Relaxed structures: AlAs0.1875P0.8125/In0.3125Al0.625Ga0.0625As0.25P0.75 on AlAs0.375P0.625(001)

Each layer is strained to the substrate's lattice, and an alloy is one quasirandom cell.

Bulk In0.3125Al0.625Ga0.0625As0.25P0.75, strained in its (001) plane (10 Al, 4 As, 1 Ga, 5 In and 12 P atoms), relaxed in r2SCAN+rVV10:
32
Lattice="7.8333 0 0 0 7.8333 0 0 0 11.4694" pbc="T T T"
Al 3.937 3.936 0.729
Al 7.809 3.936 0.744
Al 3.974 7.829 0.69
Al 7.77 7.828 0.702
As 1.964 7.721 2.015
P 5.861 0.018 2.111
P 5.861 3.908 2.141
P 1.968 4.02 2.054
Al 5.831 1.947 3.491
In 1.994 1.967 3.529
Al 2.005 5.856 3.528
Al 5.835 5.893 3.486
As 0.003 5.953 4.9
P 3.923 5.951 4.903
P 4.036 1.874 4.992
As 7.71 1.877 4.994
In 3.934 3.931 6.435
Al 3.975 7.811 6.385
In 7.824 3.937 6.513
Al 7.78 7.807 6.467
As 1.978 0.092 7.821
P 5.857 7.716 7.84
P 1.982 3.818 8.015
P 5.854 4.023 8.023
In 5.871 1.921 9.366
Ga 1.968 1.953 9.425
In 1.964 5.882 9.424
Al 5.867 5.905 9.372
P 4.042 5.883 10.845
P 7.707 5.881 10.842
P 0.077 1.963 10.863
P 3.842 1.963 10.865

A superlattice of the two layers (41 Al, 12 As, 1 Ga, 6 In and 36 P atoms), relaxed in r2SCAN:
96
Lattice="7.8333 0 0 0 7.8333 0 0 0 33.5893" pbc="T T T"
Al 3.944 3.942 0.635
Al 3.978 7.802 0.58
Al 7.814 3.937 0.724
Al 7.778 7.806 0.675
P 1.989 3.931 2.012
P 5.85 3.944 2.048
As 1.989 7.817 2.007
P 5.848 7.802 2.046
Al 2.014 1.996 3.389
Al 5.824 1.963 3.357
Al 1.973 5.836 3.438
Al 5.861 5.866 3.428
P 3.93 1.972 4.782
As 7.824 1.971 4.756
P 3.923 5.86 4.798
P 7.828 5.859 4.773
Al 3.955 0 6.12
Al 7.795 7.794 6.14
Al 3.923 3.915 6.164
Al 7.829 3.952 6.185
P 1.963 3.921 7.528
P 5.871 3.922 7.525
As 1.963 7.829 7.527
P 5.87 7.828 7.525
Al 1.957 1.998 8.918
Al 5.876 1.966 8.875
Al 1.963 5.836 8.926
Al 5.87 5.867 8.883
P 3.928 1.971 10.249
P 7.82 1.971 10.249
P 3.929 5.864 10.253
P 7.82 5.864 10.254
Al 7.794 0.004 11.587
Al 3.921 3.921 11.616
Al 7.827 3.914 11.622
Al 3.953 7.831 11.582
P 5.87 0.001 12.976
P 1.961 3.924 12.976
P 5.87 3.916 12.961
As 1.96 7.831 12.991
Al 5.837 1.975 14.317
Al 5.875 5.86 14.318
Al 1.996 2.009 14.372
Al 1.953 5.83 14.395
P 3.937 1.988 15.733
P 3.948 5.852 15.695
P 7.797 5.85 15.716
As 7.813 1.989 15.755
Al 3.976 7.819 17.021
Al 3.941 3.941 17.111
Al 7.764 7.779 17.085
Al 7.804 3.979 17.177
As 1.977 7.732 18.38
P 5.846 3.932 18.548
P 1.98 4.014 18.456
P 5.845 7.819 18.48
Al 5.826 1.936 19.859
In 1.994 1.96 19.926
Al 2.016 5.867 19.91
Al 5.821 5.898 19.9
As 0.009 5.958 21.287
P 3.914 5.956 21.312
P 4.043 1.871 21.381
As 7.7 1.873 21.378
In 3.933 3.927 22.837
Al 3.975 7.816 22.786
In 7.825 3.937 22.905
Al 7.779 7.809 22.86
As 1.975 0.095 24.218
P 5.859 7.717 24.239
P 1.979 3.816 24.421
P 5.858 4.026 24.428
Ga 1.967 1.949 25.834
In 5.872 1.918 25.771
In 1.964 5.889 25.828
Al 5.868 5.91 25.779
P 0.078 1.952 27.274
P 3.842 1.952 27.275
P 4.043 5.894 27.255
P 7.707 5.893 27.253
Al 3.937 3.936 28.591
Al 7.81 3.935 28.604
Al 3.973 7.829 28.598
Al 7.771 7.829 28.609
P 1.967 4.028 29.906
As 1.963 7.721 29.94
P 5.862 0.024 30.031
P 5.863 3.899 29.992
In 1.996 2.002 31.412
Al 5.832 1.978 31.395
Al 2.001 5.825 31.427
Al 5.837 5.86 31.358
P 3.941 5.85 32.791
As 7.815 5.851 32.807
P 4.025 1.976 32.902
As 7.726 1.976 32.906
